Relaxed structures: amorphous SiO2/HfO2 with an oxide layer of 75% Ca and 25% Ta

Each slab has the added oxide between SiO2 below and HfO2 above. Learned potentials melted, quenched and relaxed it. DFT then relaxed only its middle, for up to 12 steps.

A slab (Ca6Hf24O107Si24Ta2), relaxed in r2SCAN:
163
Lattice="10.5 0 0 0 10.5 0 0 0 29" pbc="T T F"
O 4.816 9.271 5.325
O 5.303 1.534 5.451
O 2.946 6.941 5.548
O 7.318 10.379 5.536
O 1.127 8.597 5.639
O 5.71 4.229 5.752
Si 5.718 0.02 5.899
O 1.994 0.681 5.968
O 5.503 6.865 6.033
Si 4.252 7.87 6.041
O 0.053 6.23 6.115
Si 1.434 7.113 6.234
O 9.991 10.393 6.242
Si 5.011 2.874 6.333
O 3.381 3.003 6.299
O 7.854 5.862 6.251
O 0.699 2.908 6.409
Si 8.499 0.38 6.548
O 8.59 2.023 6.526
Si 6.28 5.552 6.539
Si 1.025 9.971 6.467
Si 2.096 2.129 6.724
Si 9.253 5.872 7.083
Si 9.8 2.844 7.256
O 5.594 0.103 7.522
O 3.852 8.416 7.508
O 9.397 4.352 7.622
O 5.571 2.79 7.878
O 1.685 7.072 7.853
O 1.512 9.627 7.997
O 8.112 10.235 7.991
O 6.005 5.307 8.14
O 2.183 1.842 8.329
O 9.069 6.907 8.347
Si 2.499 8.381 8.389
O 10.091 1.973 8.592
Si 6.66 10.375 8.704
Si 5.738 3.947 9.017
Si 1.002 1.93 9.415
O 6.163 9.056 9.592
O 6.684 1.095 9.828
O 4.389 3.725 9.863
Si 9.082 6.945 9.984
O 2.718 8.426 9.96
O 6.972 3.83 10.056
O 1.198 3.313 10.275
O 1.052 0.692 10.442
O 3.641 6.018 10.417
O 0.058 6.379 10.439
O 4.445 0.251 10.732
O 7.909 6.096 10.721
O 9.005 8.434 10.664
Si 5.342 9.383 10.97
Si 4.149 4.664 11.133
Si 3.269 7.424 11.082
Si 5.792 1.132 11.233
Si 7.196 4.77 11.378
O 4.595 8.141 11.677
Si 1.468 3.522 11.85
O 5.564 5.07 11.869
Si 0.637 6.417 11.948
Si 0.909 0.547 12.044
O 6.329 10.197 12.031
O 3.037 3.967 12.105
O 2.113 7.033 12.121
O 5.694 2.295 12.265
Si 9.259 8.76 12.255
O 0.614 4.823 12.416
O 10.046 10.214 12.36
O 0.958 2.144 12.573
O 7.893 4.237 12.692
O 2.08 10.137 12.71
O 10.214 7.447 12.803
O 8.121 8.713 13.328
Ca 5.717 3.889 13.934
Ca 9.641 4.533 14.317
O 3.249 7.966 14.401
Ca 6.744 10.085 14.363
Ta 2.51 9.643 14.524
O 2.04 1.21 14.855
O 1.057 5.84 15.144
O 8.279 5.782 15.253
Ca 9.584 7.642 15.268
O 4.671 2.616 15.444
O 4.481 5.543 15.388
O 4.156 10.282 15.372
O 1.113 9.216 15.669
Hf 2.775 6.482 15.773
Ca 6.474 6.809 15.808
O 7.779 8.977 15.914
Ta 3.332 1.551 16.067
O 2.491 2.778 17.303
O 2.958 8.026 17.381
O 6.682 2.858 17.513
Ca 4.717 4.172 17.477
O 9.841 8.13 17.55
O 2.908 0.24 17.616
O 9.832 2.937 17.575
O 2.591 5.44 17.584
O 6.078 8.088 17.649
O 6.207 0.122 17.714
O 9.791 0.119 17.679
O 6.575 5.507 17.655
O 9.863 5.421 17.782
Hf 0.951 9.366 17.868
Hf 8.004 9.369 17.857
Hf 0.978 4.146 18.069
Hf 8.122 4.142 18.073
Hf 4.558 9.35 18.1
Hf 6.358 1.614 19.112
O 4.524 2.575 19.106
Hf 9.79 1.522 19.17
Hf 2.859 6.723 19.217
Hf 6.257 6.732 19.226
Hf 9.8 6.828 19.204
Hf 2.821 1.575 19.269
O 1.122 7.932 19.297
O 8.03 7.922 19.304
O 1.079 2.708 19.478
O 8.135 2.733 19.549
O 4.467 7.98 19.549
O 1.088 0.137 19.556
O 8.056 0.203 19.591
O 4.546 5.46 19.599
O 4.471 0.123 19.688
O 1.096 5.402 19.689
O 8.075 5.427 19.705
O 2.811 1.317 21.315
O 6.307 1.314 21.316
O 9.811 1.313 21.321
O 2.813 6.567 21.323
O 6.309 6.563 21.325
O 9.808 6.563 21.325
O 2.806 4.04 21.517
O 6.307 4.039 21.517
O 9.812 4.036 21.516
O 2.807 9.292 21.52
O 6.309 9.286 21.515
O 9.808 9.287 21.512
Hf 1.058 5.152 21.81
Hf 4.557 5.154 21.81
Hf 8.06 5.153 21.808
Hf 1.057 10.403 21.802
Hf 4.56 10.401 21.803
Hf 8.058 10.402 21.802
Hf 2.808 2.564 22.902
Hf 6.306 2.566 22.9
Hf 9.809 2.567 22.903
Hf 2.808 7.817 22.907
Hf 6.309 7.815 22.907
Hf 9.809 7.819 22.904
O 1.066 1.271 23.275
O 4.56 1.271 23.274
O 8.051 1.274 23.272
O 1.056 3.711 23.335
O 4.554 3.711 23.331
O 8.06 3.713 23.328
O 1.065 6.524 23.279
O 4.559 6.521 23.285
O 8.06 6.523 23.28
O 1.054 8.964 23.329
O 4.56 8.961 23.328
O 8.059 8.965 23.328

A slab (Ca6Hf24O107Si24Ta2), relaxed in r2SCAN:
163
Lattice="10.5 0 0 0 10.5 0 0 0 29" pbc="T T F"
O 3.835 1.949 5.32
O 5.42 7.312 5.319
O 4.566 9.791 5.402
O 7.179 9.641 5.481
O 4.214 4.76 5.567
O 2.009 0.063 5.754
O 0.617 8.298 5.811
O 9.753 10.49 5.812
O 0.619 5.64 5.946
O 2.869 7.014 5.858
Si 5.799 8.831 5.885
Si 3.579 0.453 5.963
Si 4.319 6.324 6.062
O 7.817 1.751 6.17
Si 3.627 3.347 6.166
Si 8.202 0.136 6.293
O 2.006 3.444 6.344
Si 0.658 9.84 6.308
Si 1.352 7.005 6.407
O 9.778 3.491 6.454
Si 0.667 4.243 6.777
Si 8.435 2.931 7.154
O 3.978 0.544 7.541
O 5.976 8.555 7.478
O 4.425 3.103 7.562
O 7.401 4.099 7.677
O 4.625 6.351 7.665
O 0.725 9.852 7.917
O 8.092 10.269 7.887
O 1.272 7.04 8.04
Si 4.677 1.736 8.4
O 0.771 4.534 8.375
O 8.822 2.155 8.521
Si 5.634 7.336 8.491
O 6.238 1.427 8.724
Si 7.788 0.97 8.935
O 6.863 6.361 8.941
Si 0.504 6.044 9.075
Si 7.18 4.77 9.175
O 9.551 6.609 9.226
Si 1.315 10.042 9.387
O 2.848 9.477 9.549
O 1.281 1.185 9.582
O 3.781 2.003 9.726
O 5.004 7.903 9.833
O 5.922 3.949 9.86
Ca 8.89 8.546 9.986
O 7.974 0.33 10.387
O 8.287 4.628 10.367
Si 2.347 1.961 10.468
O 1.324 6.155 10.5
O 0.399 9.377 10.483
Si 3.864 8.753 10.566
O 1.869 3.327 11.17
O 4.769 9.899 11.327
Si 5.574 3.525 11.392
O 3.108 7.795 11.617
O 5.396 1.91 11.737
O 2.698 0.971 11.751
O 4.201 4.25 11.758
Si 1.842 6.792 11.869
Si 8.146 4.814 11.988
Si 4.275 0.751 12.085
O 8.808 8.903 12.312
Si 2.74 3.991 12.394
O 6.727 4.079 12.367
O 8.044 6.376 12.426
Ca 7.11 10.425 12.516
Ca 0.258 10.145 12.569
O 9.257 3.977 12.802
O 2.276 5.504 12.8
O 0.841 7.637 12.813
Si 8.261 7.748 13.336
O 4.422 0.476 13.638
O 2.814 3.144 13.745
O 6.93 8.411 13.956
O 0.066 1.402 14.134
O 7.806 1.276 14.242
Hf 9.204 2.825 14.404
O 9.382 7.37 14.483
Si 0.492 7.694 14.462
O 0.645 9.322 14.682
Hf 3.924 1.811 15.062
Ca 3.037 5.323 15.221
O 1.456 6.82 15.335
O 4.793 3.588 15.365
O 7.613 3.654 15.526
O 10.367 4.005 15.678
O 5.287 6.187 15.659
Hf 0.601 0.419 15.909
Ca 5.824 8.408 15.936
O 2.369 1.21 16.035
O 5.323 0.801 16.061
Hf 7.252 0.974 16.165
Ta 6.161 4.632 16.223
O 9.344 1.426 16.581
O 7.564 9.699 16.974
Ta 0.321 4.208 17.429
O 2.144 4.745 17.403
O 0.617 9.699 17.494
O 7.164 5.743 17.7
O 5.338 3.976 17.797
O 7.223 2.016 17.956
O 0.718 2.354 18.037
O 5.417 8.828 18.154
O 0.005 5.944 18.285
Hf 9.139 1.874 18.551
O 9.202 3.923 18.632
O 3.944 1.289 18.773
O 3.756 6.641 18.91
Hf 7.138 9.216 18.922
O 8.949 7.92 19.041
Hf 1.98 5.869 19.196
Hf 8.467 5.905 19.156
Hf 5.571 2.345 19.259
Hf 5.301 5.478 19.295
Hf 0.023 9.2 19.256
O 9.042 0.092 19.372
Hf 2.346 2.262 19.381
Ca 3.731 9.403 19.416
O 6.399 0.443 19.846
O 3.979 3.793 19.751
O 6.7 7.125 19.834
O 1.41 7.711 19.82
O 1.557 0.422 19.862
O 1.377 4.05 19.872
O 6.768 4.088 19.914
O 5.237 2.232 21.464
O 10.491 2.216 21.465
O 5.24 5.722 21.465
O 10.495 5.719 21.467
O 5.238 9.219 21.457
O 10.488 9.225 21.46
O 2.515 2.226 21.664
O 7.765 2.225 21.659
O 2.518 5.723 21.66
O 7.77 5.72 21.654
O 2.515 9.224 21.652
O 7.762 9.221 21.663
Hf 1.4 0.473 21.946
Hf 6.653 0.474 21.946
Hf 6.649 3.974 21.949
Hf 1.403 7.474 21.944
Hf 6.652 7.469 21.945
Hf 1.402 3.974 21.951
Hf 3.986 2.225 23.05
Hf 9.236 2.221 23.048
Hf 3.988 5.724 23.05
Hf 9.236 5.719 23.047
Hf 3.986 9.223 23.04
Hf 9.238 9.22 23.045
O 0.029 0.469 23.419
O 5.279 0.475 23.413
O 0.029 3.969 23.421
O 5.28 3.976 23.424
O 0.03 7.476 23.414
O 5.28 7.474 23.417
O 2.839 0.472 23.471
O 8.089 0.474 23.473
O 2.839 3.977 23.481
O 8.088 3.974 23.476
O 2.839 7.477 23.471
O 8.089 7.466 23.473

A slab (Ca6Hf24O107Si24Ta2), relaxed in r2SCAN:
163
Lattice="10.5 0 0 0 10.5 0 0 0 29" pbc="T T F"
O 3.696 0.195 5.323
O 1.957 2.213 5.361
O 0.95 10.071 5.41
O 6.264 9.827 5.524
O 7.103 7.134 5.697
O 8.821 9.131 5.706
Si 2.177 0.62 5.784
O 6.562 4.452 5.791
O 9.173 5.46 5.787
O 1.336 4.87 5.877
O 0.394 7.495 6.038
O 3.919 3.954 6.136
Si 5.102 0.3 6.18
Si 2.313 3.588 6.227
Si 7.601 5.665 6.234
Si 7.304 8.705 6.152
Si 10.387 9.056 6.194
O 5.554 1.892 6.3
Si 0.138 5.901 6.388
Si 5.445 3.518 6.594
O 2.238 0.575 7.392
O 10.259 9.547 7.737
O 4.855 10.169 7.664
O 2.057 3.175 7.775
O 6.982 8.707 7.765
O 7.612 5.646 7.856
O 0.058 5.784 8.002
O 5.776 3.847 8.184
Si 1.889 1.726 8.459
Si 5.565 8.991 8.53
O 4.657 7.613 8.569
O 2.401 6.54 8.822
O 0.335 1.472 8.856
Si 6.919 4.729 8.988
Si 10.296 10.442 9.066
Si 1.087 5.764 9.29
O 8.774 0.331 9.57
Si 3.46 7.462 9.667
O 2.697 1.854 9.858
O 7.857 3.843 9.918
O 6.41 5.919 9.995
O 5.861 9.508 10.025
O 1.586 4.378 10.073
O 2.933 8.844 10.203
O 0.25 9.323 10.18
O 0.36 6.577 10.495
O 8.573 7.623 10.458
Si 2.387 3.185 10.83
Si 10.101 7.995 10.849
O 3.914 6.548 10.971
Si 8.434 0.699 11.123
Si 7.358 6.684 11.071
Ca 3.268 0.013 11.473
O 7.57 1.996 11.456
O 3.857 3.374 11.456
Si 7.783 3.672 11.577
Si 6.235 9.346 11.632
O 9.918 0.914 11.813
O 7.739 9.944 11.842
O 8.044 5.477 11.929
O 6.45 7.726 11.914
O 1.419 2.604 11.98
O 9.418 3.535 12.116
Si 10.403 2.282 12.497
O 6.324 3.813 12.456
Si 3.615 6.562 12.537
O 10.328 8.092 12.47
O 5.132 10.108 12.463
Si 4.755 3.674 12.806
Ca 10.204 5.625 12.845
O 2.02 6.752 12.801
O 4.172 5.183 13.225
O 4.277 7.715 13.487
O 2.095 9.987 13.479
Ta 1.312 8.363 13.772
O 10.427 2.137 14.079
O 4.356 2.805 14.101
O 1.071 4.673 14.346
O 9.029 4.958 14.854
Si 4.153 7.707 15.105
O 0.165 8.546 15.177
Ca 3.507 0.692 15.266
Ca 3.079 4.426 15.25
O 2.503 7.561 15.302
Ta 10.33 3.716 15.403
Ca 6.975 5.283 15.615
Ca 0.011 0.485 15.754
O 4.992 6.496 15.799
O 1.674 2.594 15.942
O 4.66 9.007 15.922
O 8.92 2.428 16.024
O 2.024 10.088 16.473
Hf 1.502 8.354 17.171
O 0.072 4.156 17.322
O 6.781 3.994 17.509
O 7.13 6.647 17.53
O 10.1 9.45 17.523
O 3.564 4.146 17.551
Hf 5.355 7.904 17.642
O 7.045 9.163 17.633
O 3.561 1.525 17.7
O 10.429 6.906 17.679
O 6.801 1.5 17.797
O 3.289 7.254 17.826
O 10.459 1.586 17.904
Hf 8.549 2.649 17.947
Hf 1.744 2.738 17.935
Hf 8.709 8.053 18.113
Hf 5.158 2.836 18.2
O 1.715 9.421 19.047
O 4.965 9.47 18.953
Hf 0.018 5.457 19.118
Hf 3.353 5.614 19.137
Hf 6.869 0.038 19.179
Hf 3.339 0.127 19.22
Hf 10.422 0.073 19.227
O 8.734 4.241 19.216
Hf 6.956 5.344 19.173
O 1.698 4.249 19.282
O 5.277 6.746 19.465
O 8.61 1.406 19.63
O 5.204 4.232 19.57
O 8.662 9.412 19.593
O 5.148 1.432 19.722
O 1.734 1.454 19.666
O 1.645 6.657 19.729
O 8.66 6.713 19.663
O 3.417 0.297 21.312
O 6.922 0.297 21.312
O 10.42 0.297 21.313
O 3.425 5.548 21.312
O 6.926 5.547 21.309
O 10.422 5.546 21.311
O 3.425 2.825 21.512
O 6.927 2.826 21.509
O 10.425 2.825 21.51
O 3.424 8.076 21.506
O 6.923 8.075 21.504
O 10.425 8.075 21.506
Hf 1.674 1.713 21.798
Hf 5.177 1.715 21.797
Hf 8.675 1.713 21.798
Hf 1.675 6.964 21.794
Hf 5.174 6.964 21.792
Hf 8.674 6.963 21.791
Hf 3.426 4.299 22.898
Hf 6.927 4.302 22.896
Hf 10.425 4.299 22.898
Hf 6.923 9.548 22.895
Hf 10.422 9.55 22.896
Hf 3.423 9.551 22.897
O 1.671 0.345 23.27
O 5.171 0.346 23.268
O 8.672 0.346 23.273
O 1.674 3.153 23.326
O 5.178 3.155 23.323
O 8.675 3.156 23.323
O 1.675 5.594 23.267
O 5.177 5.595 23.266
O 8.674 5.598 23.269
O 1.673 8.404 23.319
O 5.174 8.403 23.32
O 8.671 8.405 23.316

A slab (Ca6Hf24O107Si24Ta2), relaxed in r2SCAN:
163
Lattice="10.5 0 0 0 10.5 0 0 0 29" pbc="T T F"
O 8.274 3.358 5.248
O 6.327 1.685 5.329
O 5.627 4.313 5.563
O 10.084 5.055 5.657
O 4.597 10.316 5.689
O 1.891 0.118 5.788
Si 6.782 3.162 5.82
O 0.167 2.249 5.962
Si 9.652 3.538 6.104
O 1.067 7.062 6.11
O 9.02 7.674 6.129
O 9.786 10.264 6.089
O 7.184 9.766 6.191
Si 5.993 0.391 6.257
O 3.271 8.268 6.329
O 3.303 5.57 6.404
Si 3.222 9.884 6.409
Si 0.534 0.724 6.492
Si 10.114 6.482 6.467
Si 8.67 9.215 6.62
Si 4.653 4.762 6.829
Si 2.508 6.942 6.821
O 6.888 3.154 7.448
O 4.352 3.371 7.665
O 9.363 3.619 7.687
O 5.704 0.952 7.781
O 5.41 5.811 7.795
O 3.261 10.345 7.961
O 0.81 0.624 8.121
O 9.987 6.098 8.059
O 8.748 9.251 8.241
Si 5.638 2.513 8.254
O 2.224 7.022 8.414
Si 9.175 4.836 8.726
O 6.569 7.898 8.739
Si 2.168 0.381 9.011
O 7.698 5.417 8.99
Si 6.348 6.304 8.995
Si 7.685 8.911 9.405
O 2.6 1.726 9.734
O 5.623 2.68 9.835
O 1.904 9.403 9.844
Si 2.154 7.751 9.872
O 7.106 10.305 9.996
O 9.837 4.638 10.207
O 5.683 6.123 10.447
O 8.457 8.2 10.645
O 1.076 6.77 10.689
O 3.494 7.523 10.738
O 1.698 4.013 10.942
Si 2.264 2.512 11.129
Si 0.591 5.232 11.124
Si 7.313 0.619 11.406
O 8.224 1.893 11.422
Si 5.299 2.536 11.406
Si 4.716 6.822 11.564
O 3.727 2.604 11.821
O 5.739 1.011 11.851
O 1.29 1.462 11.876
O 10.337 9.547 11.926
Si 8.855 8.845 12.098
O 6.093 3.649 12.224
O 5.391 7.999 12.42
O 7.746 9.982 12.506
Ca 8.602 3.744 12.552
O 0.085 5.403 12.623
O 4.289 5.611 12.566
Si 0.888 0.082 12.678
O 2.124 9.643 13.069
Ca 4.375 9.932 13.069
O 8.883 7.767 13.25
Ca 0.788 7.526 13.335
O 0.025 0.645 13.913
Ta 5.272 4.496 13.881
Ca 6.723 7.625 14.214
O 10.297 3.377 14.283
O 7.12 4.212 14.431
O 4.321 3.257 14.773
Si 10.264 1.875 14.921
O 5.506 9.566 15.014
O 2.231 5.695 15.122
O 5.248 5.968 15.109
O 8.739 1.683 15.413
O 10.447 7.045 15.411
Hf 0.386 5.014 15.459
O 6.248 1.724 15.921
O 3.408 0.728 15.963
O 0.824 1.86 16.099
O 7.876 7.835 16.147
Ca 7.589 10.376 16.059
Hf 7.634 3.23 16.188
O 3.616 8.031 16.21
O 8.961 4.945 16.376
Hf 3.678 6.045 16.459
Si 9.52 7.86 16.455
Ta 4.388 9.685 16.561
O 9.82 9.422 16.706
Hf 4.512 2.364 16.782
O 3.59 4.173 17.178
O 0.863 4.755 17.362
O 6.144 3.556 17.547
Hf 1.572 0.793 17.561
O 5.986 9.018 17.57
O 8.975 3.008 17.827
O 9.46 7.112 17.935
O 2.576 9.556 17.855
O 4.894 0.681 18.046
O 5.476 6.211 18.055
Hf 7.146 7.29 18.065
O 2.632 2.218 18.269
Hf 9.58 4.896 18.387
O 2.709 6.282 18.45
O 7.759 0.561 18.947
O 0.125 0.802 18.891
Hf 2.378 4.16 18.895
O 7.773 5.663 19.065
Ca 9.517 9.314 19.085
Hf 2.568 8.104 19.225
Hf 6.02 4.571 19.271
Hf 5.978 10.103 19.348
Hf 9.082 1.932 19.468
O 0.428 3.711 19.674
O 7.396 8.536 19.659
O 4.196 3.825 19.8
O 4.344 8.806 19.832
O 7.568 3.285 19.912
O 0.796 8.441 19.859
O 2.41 10.121 21.446
O 5.911 10.125 21.448
O 9.402 10.126 21.447
O 2.41 4.872 21.451
O 5.912 4.877 21.452
O 9.403 4.877 21.453
O 2.413 2.346 21.642
O 5.915 2.348 21.647
O 9.413 2.349 21.645
O 2.413 7.595 21.644
O 5.913 7.598 21.648
O 9.412 7.598 21.645
Hf 0.663 3.461 21.933
Hf 4.163 3.462 21.933
Hf 7.663 3.466 21.936
Hf 0.663 8.71 21.929
Hf 4.165 8.71 21.93
Hf 7.662 8.715 21.933
Hf 2.413 0.874 23.029
Hf 5.914 0.875 23.033
Hf 9.412 0.876 23.032
Hf 2.413 6.125 23.034
Hf 5.914 6.126 23.037
Hf 9.411 6.127 23.037
O 0.661 4.831 23.404
O 4.163 4.83 23.407
O 7.66 4.832 23.415
O 0.66 10.08 23.399
O 4.162 10.08 23.401
O 7.661 10.082 23.409
O 0.664 2.021 23.458
O 4.162 2.021 23.459
O 7.664 2.023 23.46
O 0.663 7.273 23.459
O 4.162 7.273 23.461
O 7.664 7.274 23.462

A slab (Ca6Hf24O107Si24Ta2), relaxed in r2SCAN:
163
Lattice="10.5 0 0 0 10.5 0 0 0 29" pbc="T T F"
O 10.432 10.447 5.066
O 2.629 0.649 5.167
O 0.204 5.222 5.164
O 7.85 9.579 5.189
O 0.784 2.546 5.344
O 2.8 4.302 5.283
O 5.471 4.987 5.395
O 8.093 5.905 5.355
O 6.049 7.687 5.548
O 9.876 7.841 5.517
Si 1.084 0.961 5.647
O 5.212 10.276 5.563
Si 1.238 4.073 5.745
Si 9.383 9.387 5.759
O 4.524 2.376 5.879
Si 6.55 6.152 5.862
Si 9.622 6.257 5.864
Si 6.425 9.243 5.947
Si 4.026 0.804 6.035
Si 4.257 4.004 5.979
O 1.032 0.646 7.235
O 1.184 4.244 7.357
O 9.28 9.691 7.364
O 4.113 4.438 7.536
O 6.723 6.075 7.456
O 9.85 6.064 7.483
O 6.734 9.429 7.549
O 3.598 0.367 7.569
Si 8.024 10.09 8.313
Si 2.177 0.593 8.357
O 7.815 1.216 8.403
Si 0.467 5.274 8.377
O 5.628 2.714 8.682
O 7.872 3.925 8.805
Si 7.162 5.422 8.866
O 1.444 6.469 8.867
Si 4.746 4.065 8.958
O 2.349 1.98 9.133
Si 7.145 2.485 9.138
O 2.13 9.983 9.497
O 5.748 5.156 9.598
O 3.788 7.407 9.736
O 10.452 4.541 9.768
O 7.933 6.502 9.786
O 7.817 9.424 9.78
O 3.658 3.899 10.092
Si 2.347 6.94 10.134
O 10.272 9.817 10.3
Si 2.868 2.58 10.548
O 6.988 2.017 10.709
Ca 5.333 8.425 10.745
O 9.507 2.312 10.765
Si 1.291 9.674 10.843
Si 8.899 9.432 11.003
Si 10.483 3.599 11.124
O 1.658 8.123 11.104
O 1.47 2.974 11.245
O 2.211 5.739 11.237
Si 8.02 6.67 11.416
Si 8.302 1.706 11.65
O 3.648 1.812 11.701
O 8.924 8.004 11.714
O 8.453 0.124 11.982
O 6.561 7.003 12.044
O 8.614 5.377 12.073
O 1.524 10.427 12.236
O 5.026 9.645 12.628
O 10.261 3.765 12.738
Si 2.693 5.94 12.752
O 4.093 6.8 12.845
Ca 5.487 2.192 12.942
O 7.915 2.362 13.032
O 6.198 4.433 13.123
Ca 1.76 2.02 13.292
O 2.951 4.414 13.299
Ca 2.732 8.829 13.375
Hf 8.374 4.215 13.712
O 1.695 6.796 13.677
Ta 5.835 6.146 13.763
Si 5.434 9.613 14.18
O 6.403 0.397 14.592
O 7.509 6.055 14.652
O 5.925 8.148 14.688
O 3.809 2.596 14.807
Si 3.462 4.202 14.848
O 4.016 10.011 14.948
O 4.623 5.298 15.135
O 9.603 4.487 15.289
Ca 0.477 6.175 15.323
O 7.493 2.954 15.526
O 1.596 0.795 15.684
O 2.123 4.436 15.727
O 9.022 0.383 15.888
Hf 3.523 0.984 16.242
Ta 7.258 1.03 16.27
O 1.33 8.399 16.445
Ca 7.414 7.707 16.522
Hf 0.22 10.171 16.676
O 5.442 1.769 16.936
Hf 8.634 3.899 16.915
O 6.644 9.941 17.252
O 10.444 2.895 17.402
O 9.357 8.757 17.511
O 8.279 5.784 17.563
Hf 1.704 3.937 17.687
O 0.5 5.789 17.722
O 3.68 10.268 17.811
O 7.967 2.089 17.852
O 3.138 2.488 17.871
O 3.057 5.597 18.006
Hf 1.926 7.341 18.021
O 5.92 7.45 18.22
O 0.276 0.316 18.584
Hf 5.149 9.35 18.702
Hf 4.964 2.368 18.755
O 5.491 4.229 18.825
Hf 4.754 6.084 18.987
Hf 9.587 2.066 19.143
O 3.554 7.869 19.082
Hf 9.476 5.962 19.18
O 9.036 4.014 19.339
Hf 9.359 9.276 19.402
O 0.658 7.743 19.484
O 5.731 0.65 19.565
O 1.348 3.852 19.594
O 8.472 0.501 19.837
O 8.361 7.587 19.958
O 5.381 9.1 20.884
O 5.246 6.145 20.987
O 0.024 2.076 21.098
O 0.081 5.835 21.091
O 5.392 2.387 21.237
O 2.657 5.89 21.239
O 0.082 9.428 21.17
O 2.58 9.352 21.18
O 2.597 2.234 21.325
Hf 1.468 0.549 21.549
Hf 6.583 0.547 21.473
Hf 1.757 4.098 21.467
O 7.852 5.591 21.529
Hf 1.55 7.553 21.485
Hf 6.793 7.417 21.656
O 7.828 9.443 21.7
O 7.903 1.959 22.125
Hf 6.704 3.896 22.615
Hf 4.067 9.325 22.594
Hf 9.431 5.777 22.713
Hf 4.186 6.026 22.748
Hf 4.119 2.139 22.847
Hf 9.664 2.439 22.846
Hf 9.489 9.118 22.751
O 3.343 4.103 22.917
O 5.362 0.362 23.043
O 0.427 4.102 22.992
O 5.415 7.855 23.03
O 0.237 7.529 23.055
O 2.923 7.643 23.084
O 2.812 0.486 23.156
O 10.335 0.513 23.199
O 8.297 7.469 23.174
O 5.875 5.382 23.534
O 8.514 4.049 23.555
O 5.644 2.829 23.855

A slab (Ca6Hf24O107Si24Ta2), relaxed in r2SCAN:
163
Lattice="10.5 0 0 0 10.5 0 0 0 29" pbc="T T F"
O 8.019 7.15 5.235
O 6.321 9.27 5.341
O 5.318 6.712 5.487
O 4.869 4.063 5.628
O 8.17 0.663 5.691
Si 6.573 7.713 5.813
O 5.598 1.404 5.863
O 0.346 6.641 5.883
O 3.066 2.214 6.041
Si 6.651 0.181 6.128
O 2.818 5.676 6.134
Si 4.449 5.534 6.228
O 0.367 1.914 6.279
Si 9.285 6.987 6.274
Si 4.62 2.615 6.36
O 8.524 3.012 6.46
Si 9.27 1.555 6.556
O 1.88 10.378 6.606
Si 1.857 1.486 6.838
Si 1.638 6.504 6.884
O 9.398 8.479 6.926
O 8.886 5.684 7.156
O 2.342 7.92 7.204
O 6.735 7.722 7.433
Si 8.494 4.187 7.572
O 6.513 10.289 7.726
O 4.791 5.529 7.823
Si 1.972 9.331 7.839
O 9.37 0.597 7.879
O 4.869 2.918 7.962
Si 9.541 9.507 8.182
O 7.057 4.287 8.273
O 2.27 1.735 8.426
O 1.124 5.967 8.351
Si 6.81 8.898 8.543
O 9.59 3.572 8.601
Si 5.484 4.293 8.617
O 0.569 9.319 8.675
O 3.149 9.835 8.831
O 8.361 9.033 9.164
Si 3.097 0.82 9.526
O 5.928 8.586 9.849
Si 1.368 5.656 9.891
O 4.581 1.264 9.995
O 2.449 4.47 10.01
O 7.324 0.96 10.122
Si 9.552 3.887 10.216
O 5.071 4.232 10.175
O 10.383 5.286 10.471
O 1.901 6.899 10.776
O 2.161 0.804 10.853
Si 5.965 1.116 10.89
O 10.391 2.7 10.943
Ca 9.219 0.432 11.031
O 8.116 3.951 10.966
Si 3.688 4.253 11.052
Si 5.589 8.746 11.449
O 4.124 8.125 11.646
O 3.264 2.966 11.922
O 5.626 10.312 11.855
O 6.193 2.274 12.034
O 3.835 5.551 12.002
Si 3.04 6.986 11.992
O 9.109 9.087 12.113
Si 2.487 1.561 12.264
Si 7.477 3.265 12.371
O 6.625 8.031 12.469
Si 10.326 2.869 12.629
O 8.785 2.267 12.83
Ca 0.104 6.435 12.924
O 0.988 1.768 13.003
Si 8.164 8.29 13.099
O 0.122 4.284 13.184
O 3.267 0.737 13.341
O 2.236 7.205 13.317
O 6.975 4.254 13.461
O 8.563 6.816 13.516
Ca 6.29 6.111 14.312
Ca 5.254 0.735 14.389
O 8.147 9.153 14.579
O 0.795 9.168 14.694
O 5.197 8.942 14.903
Ca 1.772 0.848 15.117
Ca 2.977 8.133 15.215
Ta 9.777 9.194 15.713
O 4.001 6.27 15.813
O 3.747 0.778 16.02
O 6.939 0.593 16.12
O 10.319 0.461 16.235
O 7.284 7.022 16.151
Hf 6.489 8.918 16.276
O 10.076 7.542 16.535
O 8.499 9.546 17.473
O 1.911 2.209 17.641
O 2.081 7.495 17.571
O 5.535 4.901 17.744
O 1.919 4.958 17.671
Hf 3.73 6.185 17.709
O 5.42 7.553 17.704
O 5.512 2.094 17.811
O 8.971 5.164 17.814
O 1.93 10.196 17.843
Hf 3.67 0.985 17.948
O 8.871 1.967 17.862
Hf 0.342 6.232 17.94
Hf 7.094 6.155 17.946
O 5.551 10.042 17.854
Ta 7.123 1.039 17.974
Hf 0.295 1.102 18.119
Hf 1.989 3.672 19.25
Hf 2 8.784 19.234
Hf 5.413 3.598 19.306
Hf 8.913 3.653 19.286
O 7.326 7.683 19.326
O 0.104 7.762 19.267
Hf 8.912 8.916 19.349
O 3.666 2.479 19.446
Hf 5.345 8.746 19.376
O 7.189 2.523 19.492
O 0.196 2.609 19.507
O 3.674 7.656 19.504
O 3.706 4.985 19.674
O 0.259 5.106 19.721
O 3.738 10.194 19.7
O 0.057 10.304 19.681
O 7.311 10.365 19.675
O 7.199 5.003 19.762
O 1.952 3.899 21.395
O 5.447 3.9 21.397
O 8.957 3.903 21.397
O 1.947 9.15 21.39
O 5.457 9.151 21.391
O 8.951 9.152 21.39
O 1.956 1.178 21.578
O 5.45 1.179 21.583
O 8.953 1.178 21.583
O 1.953 6.424 21.587
O 5.452 6.426 21.585
O 8.95 6.427 21.586
Hf 0.203 0.059 21.87
Hf 3.702 0.061 21.869
Hf 7.201 0.061 21.871
Hf 0.201 5.308 21.88
Hf 3.702 5.307 21.88
Hf 7.201 5.311 21.877
Hf 1.954 2.643 22.976
Hf 5.451 2.643 22.978
Hf 8.955 2.644 22.976
Hf 1.952 7.894 22.974
Hf 5.453 7.895 22.974
Hf 8.952 7.898 22.975
O 7.202 3.937 23.348
O 0.201 9.188 23.345
O 3.699 9.185 23.337
O 7.204 9.19 23.346
O 0.205 1.494 23.396
O 3.701 1.491 23.403
O 7.201 1.497 23.399
O 0.206 3.936 23.354
O 3.697 3.934 23.354
O 0.2 6.746 23.403
O 3.704 6.744 23.406
O 7.2 6.747 23.403
